Relaxed point defects in TaSnIr (P42/mmc)

Each is one defect in a periodic cell, named by the atoms that it adds and removes. Nearby atoms may have rearranged, and its site needn't be the most stable one. Unless it was free, the lattice is the bulk crystal's, which may come from another functional.

One Ir vacancy (Ir47Sn48Ta48, net moment 0.6 μB), relaxed in r2SCAN:
143
Lattice="8.746 0 0 0 8.746 0 0 0 37.373" pbc="T T T"
Ir 0.006 0.004 0.033
Ir 4.367 0.004 0.033
Ir 0.006 4.369 0.033
Ir 4.367 4.369 0.033
Sn 6.559 0.003 1.596
Ta 0.047 2.186 1.609
Ta 4.326 2.186 1.609
Sn 6.559 4.37 1.596
Ta 0.016 6.559 1.588
Ta 4.357 6.559 1.588
Sn 2.186 0.129 1.693
Sn 2.186 4.244 1.693
Ir 6.559 2.186 3.136
Ir 2.186 6.559 3.13
Ir 6.559 6.559 3.128
Sn 0.137 2.186 4.579
Sn 4.236 2.186 4.579
Ta 2.186 0.024 4.662
Ta 6.559 0.025 4.68
Ta 2.186 4.349 4.662
Ta 6.559 4.348 4.68
Sn 4.381 6.559 4.676
Sn 8.738 6.559 4.676
Ir 0.008 0.009 6.21
Ir 4.365 0.009 6.21
Ir 0.008 4.364 6.21
Ir 4.365 4.364 6.21
Sn 2.186 0.003 7.771
Sn 6.559 0.003 7.762
Ta 4.375 2.186 7.757
Ta 8.744 2.186 7.757
Sn 2.186 4.37 7.771
Sn 6.559 4.37 7.762
Ta 4.376 6.559 7.762
Ta 8.743 6.559 7.762
Ir 2.186 2.186 9.314
Ir 6.559 2.186 9.312
Ir 2.186 6.559 9.313
Ir 6.559 6.559 9.309
Ta 2.186 0 10.874
Ta 6.559 0 10.872
Sn 0 2.186 10.869
Sn 4.373 2.186 10.869
Ta 2.186 4.373 10.874
Ta 6.559 4.373 10.872
Sn 0 6.559 10.87
Sn 4.373 6.559 10.87
Ir 0 0 12.421
Ir 4.373 0 12.421
Ir 0 4.373 12.421
Ir 4.373 4.373 12.421
Sn 2.186 0 13.979
Sn 6.559 0 13.979
Ta 0 2.186 13.981
Ta 4.373 2.186 13.981
Sn 2.186 4.373 13.979
Sn 6.559 4.373 13.979
Ta 0 6.559 13.981
Ta 4.373 6.559 13.981
Ir 2.186 2.186 15.542
Ir 6.559 2.186 15.542
Ir 2.186 6.559 15.542
Ir 6.559 6.559 15.542
Ta 2.186 0 17.089
Ta 6.559 0 17.089
Sn 0 2.186 17.095
Sn 4.373 2.186 17.095
Ta 2.186 4.373 17.089
Ta 6.559 4.373 17.089
Sn 0 6.559 17.095
Sn 4.373 6.559 17.095
Ir 0 0 18.678
Ir 4.373 0 18.678
Ir 0 4.373 18.678
Ir 4.373 4.373 18.678
Ta 2.186 0 20.27
Ta 6.559 0 20.27
Sn 0 2.186 20.263
Sn 4.373 2.186 20.263
Ta 2.186 4.373 20.27
Ta 6.559 4.373 20.27
Sn 0 6.559 20.263
Sn 4.373 6.559 20.263
Ir 2.186 2.186 21.814
Ir 6.559 2.186 21.814
Ir 2.186 6.559 21.814
Ir 6.559 6.559 21.814
Sn 2.186 0 23.38
Sn 6.559 0 23.379
Ta 0 2.186 23.378
Ta 4.373 2.186 23.378
Sn 2.186 4.373 23.38
Sn 6.559 4.373 23.379
Ta 0 6.559 23.378
Ta 4.373 6.559 23.378
Ir 0 0 24.935
Ir 4.373 0 24.935
Ir 0 4.373 24.935
Ir 4.373 4.373 24.935
Ta 2.186 0 26.487
Ta 6.559 0 26.487
Sn 0 2.186 26.488
Sn 4.373 2.186 26.488
Ta 2.186 4.373 26.487
Ta 6.559 4.373 26.487
Sn 0 6.559 26.488
Sn 4.373 6.559 26.488
Ir 2.186 2.186 28.044
Ir 6.559 2.186 28.043
Ir 2.186 6.559 28.044
Ir 6.559 6.559 28.043
Sn 2.186 0 29.597
Sn 6.559 0 29.596
Ta 0 2.186 29.595
Ta 4.373 2.186 29.595
Sn 2.186 4.373 29.597
Sn 6.559 4.373 29.596
Ta 0 6.559 29.595
Ta 4.373 6.559 29.595
Ir -0.001 0.001 31.152
Ir 4.374 0.001 31.152
Ir -0.001 4.372 31.152
Ir 4.374 4.372 31.152
Ta 2.186 0 32.706
Ta 6.559 0.001 32.704
Sn 0 2.186 32.706
Sn 4.373 2.186 32.706
Ta 2.186 4.373 32.706
Ta 6.559 4.372 32.704
Sn -0.001 6.559 32.702
Sn 4.374 6.559 32.702
Ir 2.186 2.186 34.278
Ir 6.559 2.186 34.279
Ir 2.186 6.559 34.267
Ir 6.559 6.559 34.27
Ta 0.004 2.186 35.812
Ta 4.369 2.186 35.812
Sn 2.186 4.378 35.827
Sn 6.559 4.381 35.818
Ta 0.006 6.559 35.811
Ta 4.367 6.559 35.811
Sn 2.186 8.741 35.827
Sn 6.559 8.738 35.818
